Relaxed point defects in Li2MnP4O12 (Pnma)

Each is one defect in a periodic cell, named by the atoms that it adds and removes. Nearby atoms may have rearranged, and its site needn't be the most stable one. Unless it was free, the lattice is the bulk crystal's, which may come from another functional.

One interstitial H atom (HLi8Mn4O48P16, net moment 1 μB), relaxed in r2SCAN+U with the lattice free:
77
Lattice="0.0285 -9.2663 0.136 -9.4118 -9.2374 0.1533 0.0753 -18.3851 -9.8703" pbc="T T T"
O -5.975 -26.488 -9.708
O -8.268 -29.939 -9.488
P -6.775 -29.849 -9.506
O -6.087 -24.031 -9.372
O -3.046 -24.144 -9.03
O -2.942 -26.521 -8.937
P -2.654 -22.62 -8.883
O -1.17 -22.481 -8.712
P -6.474 -25.402 -8.636
P -2.633 -28.011 -8.517
O -7.947 -25.49 -8.451
O -1.185 -18.961 -8.532
O -6.046 -29.65 -8.239
Li 0.053 -24.103 -8.235
O -3.561 -22.042 -7.863
Mn -0.039 -20.772 -7.835
Li -9.254 -26.794 -7.742
O -5.586 -25.504 -7.45
O -3.528 -18.986 -7.462
O -8.261 -22.445 -7.177
O -0.902 -16.062 -7.064
Mn -4.771 -20.7 -6.769
O -8.254 -28.397 -6.746
Li -4.569 -17.568 -6.594
O -1.292 -20.875 -6.166
Li -4.807 -24.257 -6.082
H -2.999 -22.954 -6.064
O -5.933 -22.51 -6.068
P -7.419 -22.693 -5.972
O -3.267 -16.148 -6.047
O -5.897 -18.944 -5.88
P -1.79 -16.154 -5.877
P -7.378 -18.75 -5.756
O -7.755 -24.172 -5.531
O -7.707 -26.509 -5.337
O -1.347 -17.493 -5.111
O -3.568 -20.711 -4.975
P -2.076 -20.817 -4.917
O -1.326 -15.039 -4.823
O -8.025 -21.867 -4.748
O -5.744 -15.928 -4.599
P -7.216 -25.253 -4.496
O -7.868 -19.419 -4.39
O -1.632 -12.714 -4.078
O -1.54 -10.376 -4.124
P -7.512 -20.806 -3.662
P -1.875 -18.13 -3.743
O -3.354 -17.927 -3.63
P -1.927 -14.187 -3.613
O -6.044 -20.937 -3.472
O -3.406 -14.405 -3.493
O -7.996 -15.907 -3.369
Li -4.633 -19.509 -3.252
Li -4.766 -12.974 -2.874
Mn -4.541 -16.205 -2.794
O -1.019 -8.458 -2.745
O -8.418 -20.869 -2.489
O -1.056 -14.406 -2.42
O -5.765 -17.886 -2.152
O -3.729 -11.423 -2.136
O -5.726 -14.595 -1.853
Li -0.019 -10.084 -1.823
Mn -9.268 -16.073 -1.711
Li -9.385 -12.789 -1.358
O -3.284 -7.061 -1.304
O -1.339 -11.36 -1.172
O -8.101 -17.9 -1.069
P -6.656 -8.88 -1.096
P -2.804 -11.503 -0.978
O -8.101 -14.372 -0.854
P -6.618 -14.211 -0.717
O -6.376 -10.38 -0.704
O -6.23 -12.712 -0.414
O -3.118 -12.93 -0.313
O -1.044 -6.887 -0.063
P -2.539 -6.968 -0.035
O -3.313 -10.46 0.131
